Relaxed crystal structures

Hf7O13(TeO3) (P1), relaxed in r2SCAN:
{"group": "P1", "cell": {"a": 7.456, "b": 6.827, "c": 7.344, "alpha": 63.47, "beta": 65.36, "gamma": 61.35}, "sites": [["Te", "1a", 0.0008, 0.183, 0.0457], ["Hf", "1a", 0.4865, 0.7242, 0.5522], ["Hf", "1a", 0.0151, 0.7657, 0.9368], ["Hf", "1a", 0.51, 0.2811, 0.4486], ["Hf", "1a", 0.5588, 0.7302, 0.9879], ["Hf", "1a", 0.055, 0.2442, 0.4739], ["Hf", "1a", 0.4466, 0.2666, 0.013], ["Hf", "1a", 0.9416, 0.7624, 0.5218], ["O", "1a", 0.3051, 0.0389, 0.0262], ["O", "1a", 0.8066, 0.5468, 0.5208], ["O", "1a", 0.6927, 0.9552, 0.9871], ["O", "1a", 0.1916, 0.4541, 0.4864], ["O", "1a", 0.5255, 0.6252, 0.3049], ["O", "1a", 0.0312, 0.1125, 0.8006], ["O", "1a", 0.4746, 0.3735, 0.6976], ["O", "1a", 0.9828, 0.8714, 0.1891], ["O", "1a", 0.3896, 0.0855, 0.364], ["O", "1a", 0.8837, 0.6146, 0.8497], ["O", "1a", 0.6009, 0.9179, 0.6335], ["O", "1a", 0.1167, 0.4271, 0.1416], ["O", "1a", 0.8612, 0.1463, 0.4104], ["O", "1a", 0.3666, 0.6627, 0.8865], ["O", "1a", 0.1421, 0.8368, 0.605], ["O", "1a", 0.6191, 0.3498, 0.1112]]}

Ba8Hf8O23(O2) (Pmmm), relaxed in r2SCAN:
{"group": "Pmmm", "cell": {"a": 8.375, "b": 8.376, "c": 8.397}, "sites": [["Ba", "4w", 0.2541, 0, 0.2485], ["Ba", "4x", 0.2383, 0.5, 0.2412], ["Hf", "2m", 0, 0.2469, 0], ["Hf", "2n", 0, 0.2499, 0.5], ["Hf", "2o", 0.5, 0.248, 0], ["Hf", "2p", 0.5, 0.2461, 0.5], ["O", "1a", 0, 0, 0], ["O", "1b", 0.5, 0, 0], ["O", "1c", 0, 0, 0.5], ["O", "1d", 0.5, 0, 0.5], ["O", "1e", 0, 0.5, 0], ["O", "1f", 0.5, 0.5, 0], ["O", "1g", 0, 0.5, 0.5], ["O", "2t", 0.5, 0.5, 0.4135], ["O", "4u", 0, 0.2516, 0.2499], ["O", "4v", 0.5, 0.2302, 0.2476], ["O", "4y", 0.2488, 0.2508, 0], ["O", "4z", 0.2513, 0.255, 0.5]]}

Ba8Hf6O19(O2) (P1), relaxed in r2SCAN:
{"group": "P1", "cell": {"a": 5.912, "b": 5.919, "c": 15.599, "alpha": 101.31, "beta": 90.33, "gamma": 90.12}, "sites": [["Ba", "1a", 0, 0.569, 0.138], ["Ba", "1a", 0.5014, 0.0677, 0.1379], ["Ba", "1a", 0.9967, 0.7155, 0.4097], ["Ba", "1a", 0.5102, 0.2002, 0.4102], ["Ba", "1a", 0.986, 0.2866, 0.6057], ["Ba", "1a", 0.4932, 0.7901, 0.5957], ["Ba", "1a", -0.0038, 0.4278, 0.8668], ["Ba", "1a", 0.4962, 0.9268, 0.8654], ["Hf", "1a", -0.0007, -0.0031, 0.0004], ["Hf", "1a", 0.4982, 0.4991, 0.0036], ["Hf", "1a", 0.0036, 0.1381, 0.2706], ["Hf", "1a", 0.5021, 0.6408, 0.2806], ["Hf", "1a", -0.0073, 0.856, 0.7267], ["Hf", "1a", 0.4946, 0.3549, 0.7277], ["O", "1a", -0.0198, 0.1798, 0.4172], ["O", "1a", 0.1294, 0.364, 0.464], ["O", "1a", 0.512, 0.7234, 0.4155], ["O", "1a", 0.9759, 0.8126, 0.5938], ["O", "1a", 0.5167, 0.2702, 0.5943], ["O", "1a", 0.2488, 0.2489, 0.0045], ["O", "1a", 0.7497, 0.2481, 0.0017], ["O", "1a", 0.248, 0.7512, 0.0083], ["O", "1a", 0.7491, 0.7505, 0.0054], ["O", "1a", -0.0019, 0.0752, 0.1399], ["O", "1a", 0.5047, 0.565, 0.1416], ["O", "1a", 0.2517, 0.3897, 0.2793], ["O", "1a", 0.7558, 0.3917, 0.2801], ["O", "1a", 0.2536, 0.8924, 0.2763], ["O", "1a", 0.7559, 0.8924, 0.2766], ["O", "1a", 0.2428, 0.1097, 0.7316], ["O", "1a", 0.7405, 0.1081, 0.7393], ["O", "1a", 0.246, 0.6069, 0.7251], ["O", "1a", 0.7459, 0.6067, 0.7311], ["O", "1a", 0.005, 0.9198, 0.8672], ["O", "1a", 0.4894, 0.4385, 0.8681]]}

Ba8Hf6O19(O2) (C2), relaxed in r2SCAN:
{"group": "C2", "cell": {"a": 5.947, "b": 30.171, "c": 5.946, "beta": 90.04}, "sites": [["Ba", "2a", 0, 0, 0], ["Ba", "2a", 0, 0.1344, 0], ["Ba", "2a", 0, 0.2715, 0], ["Ba", "2a", 0, 0.4067, 0], ["Ba", "2b", 0, 0.5001, 0.5], ["Ba", "2b", 0, 0.6344, 0.5], ["Ba", "2b", 0, 0.7711, 0.5], ["Ba", "2b", 0, 0.9042, 0.5], ["Hf", "2a", 0, 0.5639, 0], ["Hf", "2a", 0, 0.7026, 0], ["Hf", "2a", 0, 0.8417, 0], ["Hf", "2b", 0, 0.0653, 0.5], ["Hf", "2b", 0, 0.2031, 0.5], ["Hf", "2b", 0, 0.3418, 0.5], ["O", "2a", 0, 0.4955, 0], ["O", "2a", 0, 0.6339, 0], ["O", "2a", 0, 0.7715, 0], ["O", "2a", 0, 0.9098, 0], ["O", "2b", 0, 0.1326, 0.5], ["O", "2b", 0, 0.2713, 0.5], ["O", "2b", 0, 0.4098, 0.5], ["O", "4c", 0.0857, 0.9916, 0.4145], ["O", "4c", 0.247, 0.0621, 0.7471], ["O", "4c", 0.2481, 0.3402, 0.7517], ["O", "4c", 0.2476, 0.5688, 0.7522], ["O", "4c", 0.248, 0.8406, 0.7478], ["O", "4c", 0.2492, 0.2027, 0.2502], ["O", "4c", 0.25, 0.2021, 0.7492]]}

Ba16Hf15TeO48 (R3m), relaxed in r2SCAN:
{"group": "R3m", "cell": {"a": 11.84, "c": 29}, "sites": [["Te", "3a", 0, 0, 0.0017], ["Hf", "3a", 0, 0, 0.2502], ["Hf", "3a", 0, 0, 0.4999], ["Hf", "3a", 0, 0, 0.7502], ["Hf", "9b", 0.1679, 0.8321, 0.0841], ["Hf", "9b", 0.8319, 0.1681, 0.9161], ["Hf", "9b", 0.8333, 0.1667, 0.1667], ["Hf", "9b", 0.1668, 0.8332, 0.3332], ["Ba", "3a", 0, 0, 0.126], ["Ba", "3a", 0, 0, 0.8758], ["Ba", "3a", 0, 0, 0.3745], ["Ba", "3a", 0, 0, 0.6252], ["Ba", "9b", 0.8327, 0.1673, 0.0416], ["Ba", "9b", 0.1663, 0.8337, 0.9582], ["Ba", "9b", 0.833, 0.167, 0.5419], ["Ba", "9b", 0.1673, 0.8327, 0.4583], ["O", "9b", 0.0839, 0.9161, 0.0437], ["O", "9b", 0.9121, 0.0879, 0.9579], ["O", "9b", 0.0828, 0.9172, 0.5409], ["O", "9b", 0.917, 0.083, 0.458], ["O", "9b", 0.9167, 0.0833, 0.2085], ["O", "9b", 0.0832, 0.9168, 0.2918], ["O", "9b", 0.0832, 0.9168, 0.7918], ["O", "9b", 0.9167, 0.0833, 0.7085], ["O", "18c", 0.7492, 0.7494, 0.1253], ["O", "18c", 0.2505, 0.2503, 0.8748], ["O", "18c", 0.5839, 0.9169, 0.0415], ["O", "18c", 0.419, 0.0842, 0.9579]]}

Ca16Hf15TeO48 (P1), relaxed in r2SCAN:
{"group": "P1", "cell": {"a": 11.126, "b": 11.491, "c": 11.301, "alpha": 59.48, "beta": 60.5, "gamma": 90.01}, "sites": [["Te", "1a", 0.9952, -0.0067, 0.0064], ["Hf", "1a", 0.4998, 0.0003, 0.0007], ["Hf", "1a", 0.0002, 0.4988, -0.0002], ["Hf", "1a", 0.5009, 0.4992, 0.0002], ["Hf", "1a", 0.2514, 0.2501, 0], ["Hf", "1a", 0.7488, 0.2504, 0.0004], ["Hf", "1a", 0.2509, 0.748, 0.0005], ["Hf", "1a", 0.7497, 0.748, -0.0006], ["Hf", "1a", 0.0003, 0, 0.4998], ["Hf", "1a", 0.4988, 0.0004, 0.5], ["Hf", "1a", 0.0019, 0.4996, 0.499], ["Hf", "1a", 0.4993, 0.4996, 0.5001], ["Hf", "1a", 0.2492, 0.2518, 0.498], ["Hf", "1a", 0.75, 0.2502, 0.5001], ["Hf", "1a", 0.2495, 0.7483, 0.5004], ["Hf", "1a", 0.7467, 0.7477, 0.5037], ["Ca", "1a", 0.3657, 0.1496, 0.2526], ["Ca", "1a", 0.8671, 0.1495, 0.2537], ["Ca", "1a", 0.371, 0.6516, 0.2466], ["Ca", "1a", 0.869, 0.6455, 0.2508], ["Ca", "1a", 0.1325, 0.4007, 0.2477], ["Ca", "1a", 0.6314, 0.3986, 0.2511], ["Ca", "1a", 0.1347, 0.9017, 0.2486], ["Ca", "1a", 0.627, 0.9, 0.255], ["Ca", "1a", 0.1315, 0.347, 0.7514], ["Ca", "1a", 0.6326, 0.3507, 0.7486], ["Ca", "1a", 0.1324, 0.8487, 0.7474], ["Ca", "1a", 0.6303, 0.85, 0.7508], ["Ca", "1a", 0.3713, 0.1011, 0.747], ["Ca", "1a", 0.8653, 0.1008, 0.7483], ["Ca", "1a", 0.3686, 0.5992, 0.7499], ["Ca", "1a", 0.8699, 0.6, 0.7477], ["O", "1a", 0.4301, 0.3574, 0.2465], ["O", "1a", 0.9258, 0.356, 0.2506], ["O", "1a", 0.4257, 0.855, 0.2507], ["O", "1a", 0.9293, 0.8529, 0.2493], ["O", "1a", 0.0734, 0.105, 0.2502], ["O", "1a", 0.57, 0.1074, 0.2511], ["O", "1a", 0.0739, 0.6049, 0.2496], ["O", "1a", 0.5733, 0.6042, 0.2499], ["O", "1a", 0.0694, 0.16, 0.7326], ["O", "1a", 0.5742, 0.1435, 0.7505], ["O", "1a", 0.0735, 0.643, 0.7503], ["O", "1a", 0.5737, 0.6445, 0.7489], ["O", "1a", 0.4279, 0.3953, 0.7493], ["O", "1a", 0.9273, 0.394, 0.7498], ["O", "1a", 0.4256, 0.8938, 0.75], ["O", "1a", 0.9273, 0.8956, 0.7506], ["O", "1a", 0.3239, 0.3735, 0.0533], ["O", "1a", 0.814, 0.8627, 0.0681], ["O", "1a", 0.3225, 0.8715, 0.0543], ["O", "1a", 0.8215, 0.3718, 0.0551], ["O", "1a", 0.3748, 0.1218, 0.057], ["O", "1a", 0.8628, 0.118, 0.0681], ["O", "1a", 0.3767, 0.6239, 0.0511], ["O", "1a", 0.8728, 0.6204, 0.0544], ["O", "1a", 0.1906, 0.1277, 0.9433], ["O", "1a", 0.6779, 0.1277, 0.9459], ["O", "1a", 0.1788, 0.6243, 0.9469], ["O", "1a", 0.68, 0.6302, 0.9417], ["O", "1a", 0.1258, 0.3755, 0.9469], ["O", "1a", 0.6296, 0.3809, 0.941], ["O", "1a", 0.1213, 0.8672, 0.9494], ["O", "1a", 0.6267, 0.8772, 0.9466], ["O", "1a", 0.1317, 0.1777, 0.4376], ["O", "1a", 0.6262, 0.1756, 0.4468], ["O", "1a", 0.126, 0.6768, 0.4455], ["O", "1a", 0.6251, 0.6762, 0.4469], ["O", "1a", 0.1824, 0.4323, 0.4344], ["O", "1a", 0.6768, 0.4255, 0.4462], ["O", "1a", 0.1765, 0.9245, 0.4476], ["O", "1a", 0.6766, 0.9258, 0.4458], ["O", "1a", 0.3726, 0.3235, 0.5545], ["O", "1a", 0.8726, 0.3243, 0.5543], ["O", "1a", 0.3733, 0.8233, 0.5539], ["O", "1a", 0.8726, 0.8239, 0.5539], ["O", "1a", 0.3207, 0.0735, 0.5564], ["O", "1a", 0.8223, 0.0736, 0.5548], ["O", "1a", 0.321, 0.572, 0.5558], ["O", "1a", 0.8234, 0.5745, 0.5523]]}

Ca15LaHf15AsO48 (P1), relaxed in r2SCAN:
{"group": "P1", "cell": {"a": 11.137, "b": 11.522, "c": 11.323, "alpha": 59.44, "beta": 60.5, "gamma": 90.05}, "sites": [["As", "1a", 0.9906, 0.9616, 0.0219], ["La", "1a", 0.1167, 0.3181, 0.7768], ["Hf", "1a", 0.4995, 0.0001, 0.0031], ["Hf", "1a", -0.0022, 0.5006, 0.0009], ["Hf", "1a", 0.5025, 0.5015, -0.0024], ["Hf", "1a", 0.2568, 0.2489, 0.0022], ["Hf", "1a", 0.7427, 0.2515, 0.0049], ["Hf", "1a", 0.2513, 0.7478, 0.0016], ["Hf", "1a", 0.7508, 0.7476, -0.0005], ["Hf", "1a", 0.0007, -0.0012, 0.4998], ["Hf", "1a", 0.4998, -0.0007, 0.4994], ["Hf", "1a", 0.0024, 0.5009, 0.4965], ["Hf", "1a", 0.4989, 0.5008, 0.5014], ["Hf", "1a", 0.2511, 0.2508, 0.4926], ["Hf", "1a", 0.7487, 0.2467, 0.5025], ["Hf", "1a", 0.251, 0.7483, 0.5002], ["Hf", "1a", 0.7468, 0.7482, 0.5013], ["Ca", "1a", 0.3636, 0.1475, 0.2571], ["Ca", "1a", 0.8721, 0.15, 0.2484], ["Ca", "1a", 0.3711, 0.6505, 0.2486], ["Ca", "1a", 0.8661, 0.6378, 0.2573], ["Ca", "1a", 0.1299, 0.3997, 0.2474], ["Ca", "1a", 0.6312, 0.3984, 0.2545], ["Ca", "1a", 0.1307, 0.9012, 0.248], ["Ca", "1a", 0.6379, 0.9064, 0.2449], ["Ca", "1a", 0.6353, 0.351, 0.746], ["Ca", "1a", 0.1332, 0.8508, 0.746], ["Ca", "1a", 0.6285, 0.8497, 0.7549], ["Ca", "1a", 0.3689, 0.1012, 0.7493], ["Ca", "1a", 0.8647, 0.0994, 0.7516], ["Ca", "1a", 0.367, 0.5988, 0.7537], ["Ca", "1a", 0.8699, 0.6001, 0.7482], ["O", "1a", 0.4348, 0.3604, 0.2418], ["O", "1a", 0.9224, 0.3566, 0.2517], ["O", "1a", 0.4281, 0.8534, 0.252], ["O", "1a", 0.9294, 0.8469, 0.2447], ["O", "1a", 0.076, 0.1039, 0.2501], ["O", "1a", 0.5672, 0.107, 0.252], ["O", "1a", 0.0749, 0.6038, 0.2489], ["O", "1a", 0.5743, 0.605, 0.2502], ["O", "1a", 0.0728, 0.1547, 0.723], ["O", "1a", 0.5737, 0.1409, 0.7528], ["O", "1a", 0.0744, 0.642, 0.7508], ["O", "1a", 0.5753, 0.6504, 0.7449], ["O", "1a", 0.4306, 0.4008, 0.7484], ["O", "1a", 0.9223, 0.394, 0.7483], ["O", "1a", 0.4228, 0.8944, 0.7506], ["O", "1a", 0.9276, 0.8946, 0.7501], ["O", "1a", 0.3249, 0.3803, 0.051], ["O", "1a", 0.826, 0.86, 0.0666], ["O", "1a", 0.3217, 0.8729, 0.0544], ["O", "1a", 0.8194, 0.3832, 0.0475], ["O", "1a", 0.3788, 0.1231, 0.0598], ["O", "1a", 0.8689, 0.1419, 0.0539], ["O", "1a", 0.3791, 0.6294, 0.048], ["O", "1a", 0.8714, 0.6197, 0.057], ["O", "1a", 0.2049, 0.14, 0.9338], ["O", "1a", 0.6771, 0.1274, 0.9479], ["O", "1a", 0.1768, 0.6274, 0.9472], ["O", "1a", 0.6813, 0.6363, 0.9374], ["O", "1a", 0.1233, 0.3728, 0.9571], ["O", "1a", 0.6303, 0.3887, 0.933], ["O", "1a", 0.1114, 0.864, 0.9591], ["O", "1a", 0.6292, 0.8788, 0.949], ["O", "1a", 0.1362, 0.1788, 0.4296], ["O", "1a", 0.6265, 0.1738, 0.4469], ["O", "1a", 0.1268, 0.6765, 0.445], ["O", "1a", 0.6256, 0.6779, 0.4435], ["O", "1a", 0.1817, 0.4313, 0.4357], ["O", "1a", 0.6723, 0.4209, 0.4513], ["O", "1a", 0.1761, 0.9223, 0.4508], ["O", "1a", 0.6797, 0.928, 0.4374], ["O", "1a", 0.37, 0.3235, 0.5552], ["O", "1a", 0.8732, 0.3241, 0.5526], ["O", "1a", 0.3722, 0.822, 0.5565], ["O", "1a", 0.8769, 0.8251, 0.5465], ["O", "1a", 0.3231, 0.0741, 0.5512], ["O", "1a", 0.8225, 0.0718, 0.556], ["O", "1a", 0.318, 0.5685, 0.56], ["O", "1a", 0.8237, 0.5753, 0.5472]]}

Hf10Ge9TeO40 (C2), relaxed in r2SCAN:
{"group": "I2", "cell": {"a": 11.066, "b": 10.512, "c": 10.84, "beta": 90.16}, "sites": [["Te", "2a", 0, 0.0278, 0], ["Ge", "4c", 0.3999, 0.0023, 0.7983], ["Ge", "4c", 0.1997, 0.002, 0.3973], ["Ge", "4c", 0.0998, 0.249, 0.2015], ["Ge", "4c", 0.3006, 0.2454, 0.5997], ["Ge", "2b", 0.5, 0.2579, 0], ["Hf", "2a", 0, 0.497, 0], ["Hf", "4c", 0.3992, 0.5004, 0.802], ["Hf", "4c", 0.1907, 0.4988, 0.3993], ["Hf", "4c", 0.1014, 0.75, 0.1988], ["Hf", "4c", 0.2914, 0.7506, 0.6008], ["Hf", "2b", 0.5, 0.75, 0], ["O", "4c", 0.1785, 0.0742, -0.003], ["O", "4c", 0.5407, 0.0829, 0.8119], ["O", "4c", 0.9418, 0.0816, 0.6161], ["O", "4c", 0.3422, 0.0779, 0.4163], ["O", "4c", 0.7369, 0.0866, 0.2255], ["O", "4c", 0.0104, 0.9177, 0.8551], ["O", "4c", 0.4151, 0.917, 0.6578], ["O", "4c", 0.8155, 0.9189, 0.46], ["O", "4c", 0.2179, 0.9161, 0.2581], ["O", "4c", 0.6113, 0.919, 0.0598], ["O", "4c", 0.2393, 0.1658, 0.2172], ["O", "4c", 0.6337, 0.1722, 0.0179], ["O", "4c", 0.0436, 0.1686, 0.8141], ["O", "4c", 0.4437, 0.1694, 0.6135], ["O", "4c", 0.8428, 0.1688, 0.4167], ["O", "4c", 0.1137, 0.3238, 0.0561], ["O", "4c", 0.5156, 0.3363, 0.8565], ["O", "4c", 0.9168, 0.3302, 0.6579], ["O", "4c", 0.3124, 0.3277, 0.4575], ["O", "4c", 0.7131, 0.3348, 0.2612]]}

Li23CuHf12O36 (C2), relaxed in r2SCAN:
{"group": "C2", "cell": {"a": 16.132, "b": 8.977, "c": 10.743, "beta": 112.45}, "sites": [["Cu", "2a", 0, 0.7421, 0], ["Li", "4c", 0.3334, 0.7377, -0.0005], ["Li", "2b", 0, 0.7412, 0.5], ["Li", "4c", 0.3333, 0.742, 0.4997], ["Li", "4c", -0.0009, 0.2597, 0.249], ["Li", "4c", 0.3332, 0.2593, 0.25], ["Li", "4c", 0.6665, 0.2616, 0.2514], ["Li", "2a", 0, 0.4215, 0], ["Li", "4c", 0.3277, 0.4257, 0.0121], ["Li", "2b", 0, 0.4248, 0.5], ["Li", "4c", 0.3361, 0.4253, 0.4954], ["Li", "4c", -0.003, 0.5748, 0.2587], ["Li", "4c", 0.3308, 0.5767, 0.2534], ["Li", "4c", 0.6659, 0.5748, 0.252], ["Hf", "2a", 0, 0.0888, 0], ["Hf", "4c", 0.3353, 0.093, 0.0011], ["Hf", "2b", 0, 0.0942, 0.5], ["Hf", "4c", 0.3331, 0.0905, 0.4999], ["Hf", "4c", -0.0011, 0.9093, 0.2516], ["Hf", "4c", 0.332, 0.9093, 0.2483], ["Hf", "4c", 0.6664, 0.9077, 0.2498], ["O", "4c", 0.0829, 0.2494, 0.1243], ["O", "4c", 0.41, 0.2526, 0.1349], ["O", "4c", 0.7495, 0.2495, 0.1248], ["O", "4c", 0.0839, 0.2513, 0.6257], ["O", "4c", 0.4177, 0.2494, 0.6238], ["O", "4c", 0.75, 0.2495, 0.6254], ["O", "4c", 0.0902, 0.5736, 0.1193], ["O", "4c", 0.4234, 0.5747, 0.1176], ["O", "4c", 0.7562, 0.5737, 0.1152], ["O", "4c", 0.0903, 0.575, 0.6182], ["O", "4c", 0.424, 0.5764, 0.6178], ["O", "4c", 0.757, 0.5755, 0.6186], ["O", "4c", 0.0775, 0.9263, 0.137], ["O", "4c", 0.4103, 0.9255, 0.1328], ["O", "4c", 0.7426, 0.9253, 0.1314], ["O", "4c", 0.0773, 0.927, 0.6297], ["O", "4c", 0.4095, 0.9238, 0.6313], ["O", "4c", 0.7431, 0.9246, 0.6323]]}
